Relaxed surfaces of NiRuHf2Sb2 (I-42d)

Miller indices refer to the conventional cell with roughly a = 6.2 Å, c = 12.3 Å. A slab's termination, or an adsorbate's site, needn't be the most stable one. Unless it was free, the lattice is the bulk crystal's, which may come from another functional.

A (110) slab (12 Hf, 6 Ni, 6 Ru and 12 Sb atoms), relaxed in r2SCAN:
36
Lattice="7.5635 0 0 -2.5077 7.1357 0 0 0 25.976" pbc="T T F"
Sb 5.057 4.377 7.316
Sb 2.655 0.871 7.41
Hf 0.005 2.647 7.628
Hf 2.579 6.236 7.648
Ru 7.502 0.014 7.656
Ni 2.54 3.575 7.703
Hf 3.763 2.687 9.656
Ru -1.228 3.55 9.717
Sb 1.253 4.504 9.71
Hf -1.283 6.284 9.65
Ni 1.29 7.121 9.721
Sb 6.256 0.895 9.776
Ni 7.549 0.014 11.898
Sb 2.498 0.874 11.854
Hf -0.004 2.677 11.912
Ru 2.519 3.575 11.901
Sb 5.055 4.498 11.907
Hf 2.53 6.254 11.903
Ru 3.773 0.008 14.075
Sb 6.309 0.93 14.069
Hf 3.784 2.686 14.073
Ni 6.295 3.582 14.078
Sb 1.244 4.442 14.122
Hf -1.258 6.245 14.064
Sb 5.003 4.463 16.2
Sb 2.507 0.936 16.266
Hf -0.029 2.716 16.326
Ni 2.543 3.554 16.255
Hf 2.509 6.255 16.32
Ru -2.482 7.118 16.259
Ni 3.794 0.007 18.273
Hf 3.833 2.668 18.328
Ru 6.248 3.581 18.32
Hf -1.249 6.215 18.348
Sb 1.401 4.439 18.566
Sb 6.311 0.81 18.66

A (001) slab (8 Hf, 4 Ni, 4 Ru and 8 Sb atoms), relaxed in r2SCAN with the first 10 atoms held:
24
Lattice="6.1838 0 0 0 6.1838 0 0 0 27.3429" pbc="T T F"
Sb 1.546 1.577 12.129
Hf 4.638 1.559 12.129
Hf 1.546 4.625 12.129
Sb 4.638 4.606 12.129
Ru 0 0 13.671
Ni 3.092 3.092 13.671
Hf 1.559 1.546 15.214
Sb 4.606 1.546 15.214
Sb 1.577 4.638 15.214
Hf 4.625 4.638 15.214
Ni 0 0 7.962
Sb 4.635 1.608 8.943
Sb 1.549 4.576 8.943
Hf 1.587 1.606 9.126
Hf 4.597 4.578 9.126
Ru 3.092 0 10.599
Ni 0 3.092 10.621
Ni 3.092 0 16.72
Ru 0 3.092 16.741
Hf 4.531 1.624 18.237
Hf 1.653 4.56 18.237
Sb 1.459 1.407 18.384
Sb 4.724 4.776 18.384
Ru 3.092 3.092 19.619

A (112) slab (12 Hf, 6 Ni, 6 Ru and 12 Sb atoms), relaxed in r2SCAN with the first 12 atoms held:
36
Lattice="7.5635 0 0 0 8.7452 0 0 0 23.9452" pbc="T T F"
Hf 2.518 0.009 11.083
Hf 6.299 2.177 11.083
Hf 2.528 4.363 11.068
Hf 6.31 6.568 11.068
Ni 0 0 11.967
Ni 3.782 2.186 11.967
Ru 0 4.373 11.967
Ru 3.782 6.559 11.967
Sb 5.053 0.022 12.841
Sb 1.272 2.164 12.841
Sb 5.028 4.35 12.877
Sb 1.246 6.581 12.877
Hf 1.278 2.201 7.562
Hf 5.034 4.408 7.584
Hf 1.252 6.523 7.584
Hf 5.06 8.731 7.562
Ru 6.31 2.206 8.401
Ni 2.532 4.386 8.374
Ni 6.313 6.545 8.374
Ru 2.528 8.726 8.401
Sb 3.769 2.214 9.294
Sb 0.023 4.404 9.279
Sb 3.804 6.527 9.279
Sb 7.55 8.718 9.294
Hf 3.787 2.2 14.648
Hf 0.005 8.732 14.648
Hf 7.556 4.379 14.667
Hf 3.774 6.552 14.667
Ni 5.035 4.373 15.461
Ni 1.253 6.559 15.461
Ru 5.057 0.011 15.56
Ru 1.275 2.175 15.56
Sb 6.269 2.234 16.288
Sb 2.551 4.412 16.281
Sb 6.333 6.52 16.281
Sb 2.487 8.698 16.288

A (102) slab (20 Hf, 10 Ni, 10 Ru and 20 Sb atoms), relaxed in r2SCAN:
60
Lattice="6.1838 0 0 0 17.473 0 0 0 23.7809" pbc="T T F"
Sb 4.653 4.485 7.367
Sb 4.593 8.749 7.412
Sb 4.733 13.009 7.393
Sb 4.789 17.465 7.362
Ru 3.072 2.195 7.626
Hf 1.55 4.39 7.607
Hf 1.513 8.754 7.609
Hf 1.562 13.079 7.637
Ru 3.036 15.25 7.606
Hf 1.577 17.47 7.632
Ni 3.067 6.599 7.716
Ni 3.063 10.904 7.709
Hf 4.588 2.159 9.636
Hf 4.584 15.281 9.609
Sb 1.511 2.158 9.735
Ru 0.033 4.368 9.712
Hf 4.615 6.556 9.692
Ru 0.057 8.753 9.704
Sb 1.532 10.949 9.736
Hf 4.631 10.938 9.683
Ni 0.029 13.107 9.706
Sb 1.478 15.278 9.716
Ni 0.015 17.46 9.709
Sb 1.546 6.555 9.75
Hf 1.56 0.004 11.862
Sb 4.643 0.016 11.851
Ni 3.081 2.174 11.874
Hf 1.565 4.364 11.89
Sb 4.585 4.364 11.89
Ni 3.081 6.554 11.907
Hf 1.56 8.724 11.919
Sb 4.643 8.712 11.93
Ru 3.085 10.918 11.911
Hf 1.548 13.1 11.89
Sb 4.688 13.1 11.89
Ru 3.085 15.283 11.87
Sb 1.546 2.173 14.03
Sb 1.511 6.569 14.046
Sb 1.532 15.252 14.045
Hf 4.615 2.171 14.089
Ru 0.033 4.36 14.069
Hf 4.588 6.569 14.144
Ni 0.015 8.74 14.071
Sb 1.478 10.923 14.065
Ni 0.029 13.094 14.075
Hf 4.631 15.263 14.098
Ru 0.057 17.448 14.077
Hf 4.584 10.919 14.172
Ni 3.067 2.128 16.065
Hf 1.577 8.731 16.149
Hf 1.562 13.121 16.144
Ni 3.063 15.296 16.072
Hf 1.55 4.338 16.174
Ru 3.072 6.533 16.154
Ru 3.036 10.951 16.175
Hf 1.513 17.447 16.172
Sb 4.653 4.243 16.413
Sb 4.789 8.736 16.419
Sb 4.733 13.191 16.387
Sb 4.593 17.452 16.369

A (100) slab (16 Hf, 8 Ni, 8 Ru and 16 Sb atoms), relaxed in r2SCAN:
48
Lattice="6.1838 0 0 0 12.3429 0 0 0 27.3676" pbc="T T F"
Ru 3.057 9.191 7.755
Ni 3.126 3.139 7.906
Sb 4.69 1.469 8.85
Sb 1.544 4.746 8.924
Sb 4.755 7.626 9.024
Sb 1.386 10.845 8.954
Hf 1.542 1.56 9.106
Hf 4.673 4.649 9.146
Hf 1.628 7.76 9.149
Hf 4.538 10.728 9.093
Ru 6.18 3.101 10.611
Ni 3.108 6.173 10.63
Ni 0.001 9.245 10.624
Ru 3.069 12.339 10.61
Hf 4.627 1.543 12.109
Hf 1.559 4.63 12.109
Sb 1.55 7.713 12.14
Hf 4.642 7.715 12.107
Hf 1.534 10.789 12.098
Sb 4.673 10.803 12.15
Sb 1.538 1.542 12.195
Sb 4.605 4.625 12.176
Ni 6.177 0.002 13.679
Ni 3.086 3.084 13.689
Ru 0.004 6.169 13.678
Ru 3.096 9.26 13.689
Sb 4.629 1.544 15.172
Sb 1.582 4.626 15.218
Sb 4.642 7.716 15.228
Sb 1.513 10.804 15.192
Hf 1.535 1.543 15.258
Hf 4.626 4.639 15.269
Hf 1.55 7.713 15.261
Hf 4.651 10.799 15.259
Ni 3.093 6.184 16.743
Ni 0.017 9.255 16.737
Ru 6.161 3.09 16.758
Ru 3.089 12.328 16.756
Hf 4.72 7.668 18.219
Hf 1.581 10.78 18.222
Hf 4.634 1.526 18.262
Hf 1.446 4.701 18.275
Sb 1.663 7.802 18.343
Sb 4.477 4.584 18.413
Sb 4.635 10.683 18.443
Sb 1.598 1.616 18.517
Ni 0.034 12.289 19.461
Ru 6.149 6.238 19.613

A (103) slab (12 Hf, 6 Ni, 6 Ru and 12 Sb atoms), relaxed in r2SCAN with the first 15 atoms held:
36
Lattice="6.1838 0 0 -3.0919 11.1412 0 0 0 24.848" pbc="T T F"
Ru 0 11.121 10.497
Hf 1.533 2.121 10.925
Sb 4.669 2.121 10.925
Ru 3.092 4.263 11.354
Sb -1.546 6.431 11.764
Hf 1.546 6.415 11.775
Ni 3.092 8.546 12.21
Sb -1.577 10.688 12.638
Hf 1.559 10.688 12.638
Ni 0 1.689 13.066
Sb 1.546 3.804 13.512
Hf 4.638 3.82 13.502
Ru 0 5.972 13.923
Hf -1.559 8.114 14.351
Sb 1.577 8.114 14.351
Sb -1.343 7.207 7.433
Hf 1.684 7.154 7.763
Ru 3.005 9.342 8.045
Sb 1.544 0.519 8.205
Hf 4.614 0.412 8.428
Ni -0.045 2.55 8.933
Sb 1.484 4.618 9.158
Hf 4.591 4.749 9.2
Ni 0.024 6.814 9.704
Hf -1.619 8.976 10.002
Sb 1.485 8.959 10.125
Ru 0.045 10.269 14.77
Hf 1.478 1.214 15.233
Sb 4.574 1.372 15.231
Ni 3.044 3.474 15.509
Hf 1.503 5.556 16.005
Sb 4.602 5.52 16.196
Ni 3.098 7.701 16.32
Hf 1.647 9.88 16.798
Sb -1.483 9.701 17.03
Ru 0.013 0.707 17.223

A (101) slab (8 Hf, 4 Ni, 4 Ru and 8 Sb atoms), relaxed in r2SCAN with the first 9 atoms held:
24
Lattice="6.1838 0 0 -3.0919 6.9026 0 0 0 25.3945" pbc="T T F"
Sb 1.577 3.446 10.955
Hf 4.625 3.446 10.955
Ru 0 1.374 11.647
Hf 1.546 6.199 12.349
Sb -1.546 6.191 12.366
Ni 3.092 4.133 13.029
Hf 1.559 2.061 13.72
Sb 4.606 2.061 13.72
Ni 0 6.892 14.411
Ni 3.146 6.67 7.76
Sb -1.47 4.702 8.023
Hf 1.561 4.86 8.322
Ni 3.091 2.844 9.015
Sb 4.618 0.796 9.425
Hf 1.546 0.662 9.583
Ru 0.056 5.528 10.283
Sb 1.505 4.878 15.061
Hf -1.604 4.823 15.153
Ru 0.043 2.742 15.743
Sb 1.631 0.635 16.539
Hf 4.63 0.751 16.523
Ru 3.051 5.443 17.089
Hf 1.652 3.336 17.689
Sb -1.399 3.405 18.041

A (111) slab (20 Hf, 10 Ni, 10 Ru and 20 Sb atoms), relaxed in r2SCAN with the first 20 atoms held:
60
Lattice="8.7452 0 0 -4.3726 13.0945 0 0 0 25.3336" pbc="T T F"
Ni 2.186 2.179 11.115
Ru 6.559 2.179 11.115
Sb 4.35 3.64 11.609
Hf -2.177 10.177 11.639
Hf 2.177 10.183 11.622
Sb 0.022 3.625 11.651
Ni 0 11.634 12.145
Ru 4.373 11.634 12.145
Sb 2.209 0.002 12.64
Hf -0.009 6.538 12.669
Hf 4.382 6.544 12.652
Sb 2.164 13.081 12.682
Ni -2.186 7.996 13.176
Ru 2.186 7.996 13.176
Hf 2.177 2.906 13.682
Hf 6.568 2.9 13.7
Sb 4.395 9.443 13.712
Sb -0.022 9.457 13.67
Ni 0 4.357 14.206
Ru 4.373 4.357 14.206
Hf 2.202 11.641 7.716
Hf -2.187 11.653 7.674
Ru 0.012 12.969 8.141
Ni 4.372 12.993 8.206
Sb 6.635 1.509 8.364
Sb 2.123 1.555 8.477
Hf 0.02 7.975 8.584
Hf 4.342 7.964 8.621
Ru -2.19 9.422 9.076
Ni 2.2 9.419 9.06
Hf 6.553 4.308 9.54
Hf 2.217 4.317 9.574
Sb 0.028 10.831 9.631
Sb 4.353 10.856 9.599
Ru 0.027 5.817 10.086
Ni 4.361 5.798 10.063
Hf 0.008 0.724 10.578
Hf 4.36 0.701 10.563
Sb -2.216 7.205 10.601
Sb 2.226 7.254 10.585
Sb 2.165 5.772 14.672
Sb 6.584 5.803 14.665
Hf 0.018 12.406 14.75
Hf 4.36 12.401 14.757
Ni 6.565 0.706 15.187
Ru 2.195 0.713 15.252
Sb 4.433 2.14 15.849
Sb -0.048 2.216 15.826
Hf -2.198 8.676 15.756
Hf 2.181 8.703 15.76
Ni 4.367 10.118 16.202
Ru 0.01 10.173 16.3
Sb -2.244 11.541 16.649
Sb 2.233 11.601 16.635
Hf 0.008 5.037 16.653
Hf 4.379 5.001 16.678
Ni 2.179 6.469 17.068
Ru -2.172 6.541 17.191
Sb 4.29 7.854 17.649
Sb 0.096 7.816 17.722

A (213) slab (20 Hf, 10 Ni, 10 Ru and 20 Sb atoms), relaxed in r2SCAN with the first 23 atoms held:
60
Lattice="7.5635 0 0 2.5279 13.5944 0 0 0 27.0476" pbc="T T F"
Hf 6.299 2.333 11.531
Sb 7.556 9.115 11.538
Ni 0 0 11.813
Hf 2.528 4.447 12.09
Sb 3.774 11.267 12.123
Ni 3.782 2.11 12.387
Hf 6.31 6.574 12.669
Sb 7.581 13.386 12.662
Ru 7.563 4.219 12.961
Sb 1.272 1.859 13.224
Hf 2.518 8.68 13.257
Ru 3.782 6.329 13.534
Sb 5.028 3.959 13.833
Hf 6.299 10.772 13.826
Ni 7.563 8.439 14.108
Sb 1.246 6.112 14.418
Hf 2.528 12.885 14.386
Ni 3.782 10.548 14.682
Hf 3.782 1.418 14.964
Sb 5.053 8.231 14.957
Ru 7.563 12.658 15.256
Sb 8.835 10.298 15.519
Hf 7.553 3.524 15.552
Hf 5.034 1.213 7.726
Ni 8.606 12.591 8.041
Hf 1.297 3.358 8.203
Ru 2.597 1.073 8.488
Sb 6.175 12.046 8.471
Hf 5.048 5.457 8.73
Ru 6.308 3.129 8.99
Sb 7.59 0.658 9.206
Hf 8.824 7.492 9.274
Ni 2.537 5.222 9.511
Hf 5.094 9.592 9.783
Sb 3.783 2.929 9.874
Ni 6.339 7.264 10.073
Sb 7.598 4.997 10.398
Hf 8.789 11.711 10.377
Ru 2.522 9.323 10.661
Hf 2.543 0.257 10.928
Sb 3.822 7.022 10.938
Ru 6.297 11.454 11.258
Ru 1.243 1.138 15.816
Sb 5.06 12.432 16.059
Hf 3.741 5.579 16.156
Ni 5.022 3.321 16.356
Hf 7.562 7.735 16.7
Sb 6.235 1.045 16.75
Ni 1.231 5.422 16.919
Hf 3.777 9.875 17.237
Sb 2.533 3.067 17.33
Ru 5.045 7.533 17.577
Sb 6.315 5.177 17.675
Hf 7.61 12.083 17.833
Ru 8.828 9.636 18.122
Hf 1.192 0.508 18.247
Sb 2.473 7.278 18.26
Ni 5.03 11.784 18.451
Sb 6.262 9.561 18.809
Sb 2.632 11.652 19.36
